Relaxed structures: Fm-3m GeTe(110) on P31c Ge3N4(10-10)

2 cells of GeTe(110) on 1 of Ge3N4(10-10), with [001] along [0001]; the film is strained by −0.1% and −2.4% in the plane and +3.0% along its normal. The learned potential PET-MAD placed the film on the substrate, for up to three pairs of terminations. DFT then relaxed up to 6 Å on each side of the interface, with the rest of the substrate held and the rest of the film rigid, and the same atoms of each slab alone.

The interface (58 Ge, 48 N and 22 Te atoms), relaxed in r2SCAN+rVV10:
128
Lattice="5.9356 0 0 0 8.2073 0 0 0 57.6" pbc="T T F"
Ge 5.858 0.799 6.784
N 1.714 1.063 6.93
N 2.252 4.078 7.139
N 4.511 1.734 7.415
N 0.108 7.285 7.366
Ge 2.747 2.467 7.479
N 3.145 6.63 7.756
Ge 1.814 7.738 8.026
Ge 2.812 4.948 8.602
Ge 4.748 6.827 8.588
Ge 4.685 1.698 9.327
N 4.598 5.161 9.314
N 3.068 2.528 9.429
N 1.698 0.004 9.801
N 0.208 2.604 9.836
N 4.726 8.18 9.835
N 1.564 5.278 9.978
Ge 5.91 4.372 10.315
Ge 1.727 1.727 10.381
Ge 1.751 6.816 10.963
Ge 4.731 7.851 11.607
N 0.26 6.886 12.025
N 3.227 6.915 12.041
N 5.563 4.104 12.139
N 1.616 1.777 12.211
N 4.583 1.226 12.529
Ge 5.935 2.436 12.819
Ge 5.935 5.526 13.243
Ge 2.967 1.423 13.404
Ge 2.967 6.54 13.828
N 1.616 5.329 14.118
N 4.583 5.88 14.436
N 2.595 0 14.508
N 0.26 2.811 14.605
N 3.227 2.782 14.622
Ge 1.762 3.767 15.076
Ge 4.73 2.712 15.685
Ge 2.967 0.245 16.292
Ge 4.73 5.831 16.268
N 4.583 1.101 16.559
N 1.767 4.104 16.877
N 4.735 4.104 16.877
N 0.26 6.717 16.894
N 3.227 6.717 16.86
N 1.616 1.101 17.195
Ge 5.935 0.245 17.462
Ge 1.762 5.831 17.486
Ge 1.762 2.712 18.069
Ge 4.73 3.767 18.678
N 0.26 2.782 19.132
N 3.227 2.811 19.149
N 5.563 0 19.247
N 1.616 5.88 19.318
N 4.583 5.329 19.637
Ge 5.935 6.54 19.926
Ge 5.935 1.423 20.351
Ge 2.967 5.526 20.511
Ge 2.967 2.436 20.936
N 1.616 1.226 21.226
N 4.583 1.777 21.544
N 2.595 4.104 21.616
N 0.26 6.915 21.713
N 3.227 6.886 21.73
Ge 1.759 7.873 22.185
Ge 4.732 6.817 22.788
Ge 4.722 1.753 23.372
Ge 2.981 4.341 23.406
N 4.587 5.221 23.718
N 4.754 0.026 23.936
N 1.737 0 23.973
N 0.254 2.647 23.991
N 3.208 2.608 23.998
N 1.664 5.2 24.343
Ge 1.717 1.719 24.602
Ge 0.031 4.371 24.612
Ge 1.757 6.822 25.199
Ge 4.761 7.875 25.719
N 0.176 6.762 26.139
N 3.13 7.244 26.321
N 5.69 4.082 26.426
N 1.501 1.625 26.467
N 4.532 1.189 26.769
Ge 5.865 2.39 27.149
Ge 2.819 0.644 27.341
Ge 5.626 5.566 27.54
Te 2.829 3.258 29.356
Te 2.415 7.42 29.419
Ge 5.412 3.008 29.637
Ge 2.539 1.099 31.35
Te 5.812 5.142 31.296
Te 5.643 1.057 31.405
Ge 2.662 5.041 31.575
Ge 5.566 3.111 33.426
Te 2.745 3.192 33.64
Te 2.725 7.305 33.557
Ge 5.458 7.219 33.775
Te 5.643 1.091 35.621
Te 5.643 5.195 35.621
Ge 2.573 1.09 35.853
Ge 2.573 5.194 35.853
Te 2.675 3.143 37.786
Te 2.675 7.247 37.786
Ge 5.541 3.142 38.019
Ge 5.541 7.246 38.019
Te 5.643 1.091 39.952
Te 5.643 5.195 39.952
Ge 2.573 1.09 40.184
Ge 2.573 5.194 40.184
Te 2.675 3.143 42.117
Te 2.675 7.247 42.117
Ge 5.541 3.142 42.35
Ge 5.541 7.246 42.35
Te 5.643 1.091 44.283
Te 5.643 5.195 44.283
Ge 2.573 1.09 44.515
Ge 2.573 5.194 44.515
Te 2.646 3.144 46.437
Ge 5.384 3.145 46.417
Te 2.646 7.248 46.437
Ge 5.384 7.248 46.417
Te 5.595 1.093 48.642
Te 5.595 5.197 48.642
Ge 2.502 1.099 48.951
Ge 2.502 5.202 48.951
Ge 5.359 3.145 50.546
Ge 5.359 7.249 50.546
Te 2.647 3.146 50.838
Te 2.647 7.249 50.838

The strained slab of Fm-3m GeTe(110) alone (22 Ge and 22 Te atoms), relaxed in r2SCAN+rVV10:
44
Lattice="5.9356 0 0 0 8.2073 0 0 0 34.56" pbc="T T F"
Te 2.829 3.139 6.527
Te 2.829 7.242 6.527
Ge 5.521 3.137 6.71
Ge 5.521 7.241 6.71
Ge 2.648 1.088 8.483
Ge 2.647 5.191 8.483
Te 5.751 1.085 8.579
Te 5.75 5.189 8.579
Te 2.728 3.137 10.794
Te 2.728 7.241 10.794
Ge 5.444 3.135 10.912
Ge 5.444 7.239 10.912
Te 5.635 1.084 12.822
Te 5.635 5.188 12.822
Ge 2.565 1.083 13.054
Ge 2.565 5.187 13.054
Te 2.667 3.136 14.987
Te 2.667 7.239 14.987
Ge 5.533 3.135 15.22
Ge 5.533 7.239 15.22
Te 5.635 1.084 17.153
Te 5.635 5.188 17.153
Ge 2.565 1.083 17.385
Ge 2.565 5.187 17.385
Te 2.667 3.136 19.318
Te 2.667 7.239 19.318
Ge 5.533 3.135 19.55
Ge 5.533 7.239 19.55
Te 5.635 1.084 21.484
Te 5.635 5.188 21.484
Ge 2.565 1.083 21.716
Ge 2.565 5.187 21.716
Te 2.638 3.137 23.638
Ge 5.376 3.137 23.618
Te 2.638 7.241 23.638
Ge 5.376 7.241 23.618
Te 5.587 1.086 25.843
Te 5.587 5.189 25.843
Ge 2.494 1.091 26.152
Ge 2.494 5.195 26.152
Ge 5.351 3.138 27.747
Ge 5.351 7.241 27.747
Te 2.639 3.139 28.039
Te 2.639 7.242 28.039
